Relaxed surfaces of TiCl3F (I41/a)

Miller indices refer to the conventional cell with roughly a = 15.3 Å, c = 8.2 Å. A slab's termination, or an adsorbate's site, needn't be the most stable one. Unless it was free, the lattice is the bulk crystal's, which may come from another functional.

A (121) slab (48 Cl, 16 F and 16 Ti atoms), relaxed in r2SCAN with the first 48 atoms held:
80
Lattice="11.6211 0 0 4.727 16.0995 0 0 0 29.9646" pbc="T T F"
Cl 0.962 2.896 11.553
F 3.456 4.711 11.729
Ti 10.271 3.035 11.979
Cl 6.655 5.522 12.023
Cl 5.458 2.65 12.601
Ti 1.842 5.137 12.645
Cl 7.912 15.004 12.69
Cl 9.895 12.366 12.839
F 8.658 3.461 12.896
Cl 11.151 5.276 13.071
Cl 3.988 11.617 13.209
Cl 2.502 7.076 13.398
Cl 15.646 15.102 13.408
F 10.747 2.064 13.779
Ti 7.944 13.18 13.876
Ti 7.042 4.261 13.973
Cl 6.472 0.005 14.284
Cl 2.246 4.01 14.462
F 6.13 13.232 14.454
Ti 4.052 13.165 14.747
Cl 1.733 0.838 14.84
F 7.956 11.342 14.891
Cl 5.273 5.026 14.982
Cl 8.488 5.538 14.993
Cl 6.776 8.533 14.971
Cl 9.991 9.045 14.983
F 7.309 2.729 15.074
Cl 13.532 13.233 15.125
Ti 11.213 0.906 15.218
F 9.134 0.839 15.511
Cl 13.019 10.061 15.503
Cl 8.792 14.066 15.681
Ti 8.222 9.811 15.991
Ti 7.321 0.891 16.089
F 4.518 12.007 16.185
Cl 12.762 6.995 16.567
Cl 15.966 15.069 16.557
Cl 11.276 2.454 16.755
Cl 4.114 8.795 16.893
Cl 5.37 1.705 17.126
F 6.607 10.61 17.069
Ti 13.423 8.934 17.319
Cl 12.08 15.167 17.275
Cl 9.807 11.421 17.363
Cl 8.609 8.549 17.941
Ti 4.993 11.036 17.985
F 11.809 9.36 18.236
Cl 14.302 11.175 18.411
Cl 3.708 8.197 6.552
Cl 5.16 5.2 6.75
Cl 11.753 7.375 7.813
Ti 4.456 6.796 8.058
F 2.785 6.649 8.888
Cl 6.078 7.993 8.897
Cl 6.828 3.204 9.524
Cl 3.659 2.565 9.671
F 4.824 5.458 9.669
Ti 12.678 7.526 9.777
Cl 13.921 9.311 10.009
Cl 9.875 4.301 10.235
Ti 5.093 3.891 10.651
F 12.958 5.972 10.809
Cl 10.956 8.156 10.96
Cl 9.663 1.133 11.114
Cl 5.602 12.939 18.851
Cl 4.309 5.915 19.004
F 13.927 8.099 19.156
Ti 10.171 10.18 19.314
Cl 5.39 9.77 19.729
Cl 12.965 4.761 19.955
Ti 2.587 6.546 20.188
F 10.44 8.613 20.296
Cl 11.606 11.507 20.294
Cl 8.437 10.867 20.441
Cl 9.187 6.078 21.067
F 12.479 7.423 21.077
Ti 10.808 7.275 21.907
Cl 3.512 6.697 22.151
Cl 10.105 8.872 23.214
Cl 11.557 5.875 23.413

A (301) slab (72 Cl, 24 F and 24 Ti atoms), relaxed in r2SCAN with the first 80 atoms held:
120
Lattice="15.28 0 0 7.64 14.9388 0 0 0 32.2989" pbc="T T F"
Cl 1 0.192 11.727
Cl 12.126 5.039 12.105
Ti 17.988 7.978 12.151
F 9.129 5.094 12.285
F 6.514 4.601 12.413
Cl 13.163 0.813 12.628
Cl 3.611 3.612 12.556
Cl 5.524 1.01 12.746
Cl 8.64 2.098 12.862
Ti 12.572 7.504 12.948
Cl 15.147 4.054 12.978
F 16.769 6.625 13.196
Cl 4.486 6.809 13.159
Cl 11.669 13.132 13.295
Cl 13.026 9.571 13.483
Cl 15.413 13.714 13.482
Ti 22.456 14.642 13.505
F 14.154 6.747 13.691
Cl 17.534 9.434 13.713
Ti 8.104 4.517 13.782
Ti 7.176 0.768 14.14
Cl 20.666 10.791 14.209
F 8.766 13.478 14.231
Ti 15.744 5.583 14.417
Cl 7.507 6.511 14.44
Cl 9.894 10.654 14.439
Cl 11.251 7.093 14.627
F 21.431 13.6 14.726
Cl 18.434 13.416 14.763
Cl 15.413 1.232 14.944
Ti 10.348 12.721 14.974
Cl 6.64 3.187 15.06
Cl 9.756 4.276 15.177
Cl 17.396 4.473 15.294
Cl 11.669 1.673 15.366
F 8.766 0.685 15.509
F 6.151 0.192 15.637
Cl 3.154 0.247 15.817
Ti 20.212 12.246 15.771
Cl 16.28 7.546 16.104
Cl 14.28 5.094 16.195
Ti 10.348 0.394 16.528
Cl 12.126 12.393 16.482
F 9.129 12.448 16.662
F 6.514 11.955 16.79
Cl 18.891 10.967 16.933
Cl 13.163 8.167 17.005
Cl 5.524 8.364 17.122
Cl 8.64 9.453 17.239
Ti 12.572 14.858 17.325
Cl 15.147 11.408 17.355
Cl 19.766 14.163 17.536
F 16.769 13.979 17.573
Cl 4.029 5.547 17.672
Cl 5.386 1.986 17.86
Cl 7.773 6.129 17.858
Ti 14.816 7.057 17.882
Cl 9.894 1.85 18.09
F 14.154 14.101 18.068
Ti 8.104 11.872 18.159
Ti 7.176 8.123 18.516
Cl 13.026 3.206 18.586
F 16.406 5.894 18.608
Cl 2.254 3.07 18.816
Ti 15.744 12.937 18.794
Cl 7.507 13.865 18.817
Cl 11.251 14.447 19.004
Cl 10.794 5.831 19.14
F 13.791 6.015 19.103
Cl 15.413 8.586 19.321
Ti 2.708 5.137 19.351
Cl 6.64 10.542 19.437
Cl 9.756 11.631 19.553
Cl 11.669 9.028 19.743
Cl 17.396 11.827 19.67
F 8.766 8.04 19.885
F 6.151 7.547 20.014
Ti 12.572 4.662 20.148
Cl 18.434 7.602 20.194
Cl 14.28 12.449 20.572
Cl 7.842 5.566 7.407
Cl 5.192 7.449 7.932
Cl 15.728 8.069 8.338
Cl 11.494 6.073 8.854
Ti 7.055 6.911 8.942
Cl 8.046 8.852 8.938
Cl 12.864 9.55 9.173
Cl 5.342 3.675 9.703
Cl 10.012 3.391 9.998
F 8.696 6.218 10.091
Ti 14.73 8.88 10.096
Cl 18.357 6.069 10.441
F 6.159 6.394 10.529
Ti 10.34 5.461 10.608
Cl 15.498 10.843 10.677
Cl 19.18 9.292 10.873
F 16.362 8.122 11.205
F 13.816 7.7 11.273
Ti 4.905 4.947 11.434
Cl 10.748 7.881 11.518
Cl 4.532 4.759 20.781
Ti 10.375 7.693 20.865
F 16.744 4.94 21.026
F 14.198 4.518 21.094
Cl 11.38 3.348 21.426
Cl 15.062 1.797 21.622
Ti 4.94 7.179 21.691
F 9.121 6.246 21.77
Cl 12.203 6.571 21.858
Ti 15.83 3.76 22.203
F 6.584 6.423 22.207
Cl 5.268 9.249 22.301
Cl 9.938 8.966 22.596
Cl 2.416 3.09 23.126
Cl 7.234 3.788 23.361
Ti 8.225 5.729 23.357
Cl 3.786 6.568 23.445
Cl 14.832 4.571 23.961
Cl 10.088 5.191 24.367
Cl 7.438 7.074 24.892

A (211) slab (48 Cl, 16 F and 16 Ti atoms), relaxed in r2SCAN with the first 40 atoms held:
80
Lattice="11.6211 0 0 -4.727 16.0995 0 0 0 28.2958" pbc="T T F"
Cl 4.878 3.158 11.655
Cl -2.502 9.089 11.676
F -2.277 14.87 11.99
Cl 1.921 1.77 12.083
Ti -0.901 5.136 12.26
Cl 1.241 5.519 12.291
Ti 6.829 4.271 12.362
F 8.642 4.851 12.356
F 5.888 0.124 12.524
Cl 3.012 13.756 12.69
Cl 4.845 10.799 12.969
Cl 7.508 12.737 13.039
Cl 5.98 6.155 13.064
Ti -1.802 13.175 13.135
Cl 1.63 10.861 13.478
F -0.188 14.129 13.468
Cl 6.224 15.742 13.859
Cl -1.194 7.126 13.975
Cl 2.693 7.85 14.002
Ti 3.399 11.94 14.139
Ti 1.427 15.281 14.157
Cl 6.86 3.272 14.294
Cl -0.874 3.996 14.32
Cl -1.398 11.479 14.437
Cl 7.923 0.261 14.818
F 5.014 13.092 14.828
Cl 3.573 4.967 15.231
Ti 6.628 14.046 15.16
Cl 4.708 0.323 15.327
Cl -2.681 14.484 15.257
Cl 1.814 13.466 15.606
F 3.665 10.998 15.772
F 0.911 6.271 15.94
Ti 2.724 6.851 15.934
Cl 8.312 5.603 16.005
Ti -1.167 5.985 16.036
Cl 7.633 9.352 16.213
F 7.104 12.352 16.306
Cl 0.434 2.033 16.62
Cl 4.676 7.964 16.641
Cl 6.83 6.045 6.985
Cl -2.703 9.518 8.332
Cl 2.272 0.709 8.621
Cl 5.603 1.956 8.655
Cl 4.268 5.419 9.015
Ti 6.293 6.225 9.09
Cl 0.127 8.103 9.293
F 8.371 6.77 9.362
Cl 5.817 8.259 9.714
Ti -2.002 8.075 9.821
Cl 2.175 15.298 9.832
F 6.879 5 10.393
Cl 6.872 15.488 10.51
Ti 5.879 0.97 10.585
Ti 2.038 0.11 10.73
F 4.129 0.269 10.73
Cl -0.839 3.464 10.852
F -1.42 6.461 11.063
Cl -1.211 12.284 11.224
Cl 7.818 2.11 11.263
Cl 1.735 9.012 17.032
Cl 6.037 14.938 17.071
F -0.648 4.661 17.233
Cl -1.229 7.658 17.444
F 5.424 10.853 17.566
Ti 7.516 11.012 17.566
Ti 3.674 10.152 17.711
Cl -2.046 11.733 17.785
F 2.674 6.122 17.903
Ti -0.066 3.047 18.475
Cl 2.651 11.924 18.464
Cl 3.737 2.863 18.582
F 1.183 4.352 18.934
Cl 9.426 3.019 19.002
Ti 3.26 4.897 19.205
Cl 5.285 5.703 19.281
Cl 3.95 9.166 19.641
Cl 7.282 10.413 19.675
Cl 0.636 1.604 19.964
Cl 2.723 5.077 21.311
